Relaxed surfaces of Y4ZrN5 (I4/m)

Miller indices refer to the conventional cell with roughly a = 7.7 Å, c = 4.9 Å. A slab's termination, or an adsorbate's site, needn't be the most stable one. Unless it was free, the lattice is the bulk crystal's, which may come from another functional.

A (001) slab with O added as an adsorbate (15 N, 1 O, 12 Y and 3 Zr atoms), relaxed in RPBE with the first 20 atoms held:
31
Lattice="7.6825 0 0 0 7.6825 0 0 0 20.1658" pbc="T T F"
N 5.495 0.726 6.433
Y 3.018 1.53 6.442
N 0.726 2.187 6.433
Y 6.152 3.018 6.442
Y 1.53 4.665 6.442
N 6.956 5.495 6.433
Y 4.665 6.152 6.442
N 2.187 6.956 6.433
Zr 0 0 6.636
N 3.841 3.841 6.555
N 0 0 8.833
Y 5.348 0.776 8.833
N 3.088 1.618 8.833
Y 0.776 2.335 8.833
N 6.065 3.088 8.833
Zr 3.841 3.841 8.833
N 1.618 4.595 8.833
Y 6.906 5.348 8.833
N 4.595 6.065 8.833
Y 2.335 6.906 8.833
N 3.842 3.842 11.047
N 5.37 0.761 11.168
N 0.762 2.314 11.168
N 6.922 5.371 11.168
N 2.313 6.922 11.168
Y 3.041 1.522 11.271
Y 6.16 3.041 11.272
Y 1.522 4.64 11.271
Y 4.641 6.161 11.272
Zr 0 7.682 11.552
O 7.68 0.002 13.355

A (001) slab with O added as an adsorbate (15 N, 1 O, 12 Y and 3 Zr atoms), relaxed in RPBE with the first 20 atoms held:
31
Lattice="7.6825 0 0 0 7.6825 0 0 0 20.1658" pbc="T T F"
N 5.495 0.726 6.433
Y 3.018 1.53 6.442
N 0.726 2.187 6.433
Y 6.152 3.018 6.442
Y 1.53 4.665 6.442
N 6.956 5.495 6.433
Y 4.665 6.152 6.442
N 2.187 6.956 6.433
Zr 0 0 6.636
N 3.841 3.841 6.555
N 0 0 8.833
Y 5.348 0.776 8.833
N 3.088 1.618 8.833
Y 0.776 2.335 8.833
N 6.065 3.088 8.833
Zr 3.841 3.841 8.833
N 1.618 4.595 8.833
Y 6.906 5.348 8.833
N 4.595 6.065 8.833
Y 2.335 6.906 8.833
N 3.774 3.982 10.941
N 5.64 0.584 11.045
Zr 7.674 0.011 11.062
N 6.991 5.526 11.2
Y 4.668 6.123 11.231
N 2.245 6.914 11.192
N 0.705 2.125 11.261
Y 1.534 4.679 11.252
Y 3.066 1.566 11.526
Y 5.983 2.887 11.602
O 4.498 2.209 12.943

A (001) slab with O added as an adsorbate (15 N, 1 O, 12 Y and 3 Zr atoms), relaxed in RPBE with the first 20 atoms held:
31
Lattice="7.6825 0 0 0 7.6825 0 0 0 20.1658" pbc="T T F"
N 5.495 0.726 6.433
Y 3.018 1.53 6.442
N 0.726 2.187 6.433
Y 6.152 3.018 6.442
Y 1.53 4.665 6.442
N 6.956 5.495 6.433
Y 4.665 6.152 6.442
N 2.187 6.956 6.433
Zr 0 0 6.636
N 3.841 3.841 6.555
N 0 0 8.833
Y 5.348 0.776 8.833
N 3.088 1.618 8.833
Y 0.776 2.335 8.833
N 6.065 3.088 8.833
Zr 3.841 3.841 8.833
N 1.618 4.595 8.833
Y 6.906 5.348 8.833
N 4.595 6.065 8.833
Y 2.335 6.906 8.833
N 5.208 0.731 11.069
N 0.821 2.454 11.064
N 3.821 3.872 11.083
Y 3.036 1.556 11.23
Y 1.539 4.629 11.235
N 2.171 6.986 11.214
N 6.952 5.552 11.253
Y 4.666 6.129 11.261
Zr 0.017 7.635 11.391
Y 6.267 2.761 11.556
O 7.171 0.998 12.903

A (001) slab (15 N, 12 Y and 3 Zr atoms), relaxed in RPBE with the first 20 atoms held:
30
Lattice="7.6825 0 0 0 7.6825 0 0 0 20.1658" pbc="T T F"
N 5.495 0.726 6.433
Y 3.018 1.53 6.442
N 0.726 2.187 6.433
Y 6.152 3.018 6.442
Y 1.53 4.665 6.442
N 6.956 5.495 6.433
Y 4.665 6.152 6.442
N 2.187 6.956 6.433
Zr 0 0 6.636
N 3.841 3.841 6.555
N 0 0 8.833
Y 5.348 0.776 8.833
N 3.088 1.618 8.833
Y 0.776 2.335 8.833
N 6.065 3.088 8.833
Zr 3.841 3.841 8.833
N 1.618 4.595 8.833
Y 6.906 5.348 8.833
N 4.595 6.065 8.833
Y 2.335 6.906 8.833
Zr 0 7.682 11.027
N 3.842 3.842 11.108
N 5.497 0.728 11.228
Y 3.018 1.53 11.219
N 0.728 2.186 11.228
Y 6.152 3.018 11.219
Y 1.53 4.663 11.218
N 6.956 5.498 11.228
Y 4.664 6.153 11.219
N 2.186 6.955 11.228
